Relaxed crystal structures

Y8ThN6 (R-3), relaxed in r2SCAN:
{"group": "R-3", "cell": {"a": 6.103, "c": 26.331}, "sites": [["Y", "6c", 0, 0, 0.3334], ["Y", "18f", 0.0002, 0.337, 0.8956], ["Th", "3a", 0, 0, 0], ["N", "18f", 0.0001, 0.3353, 0.0569]]}
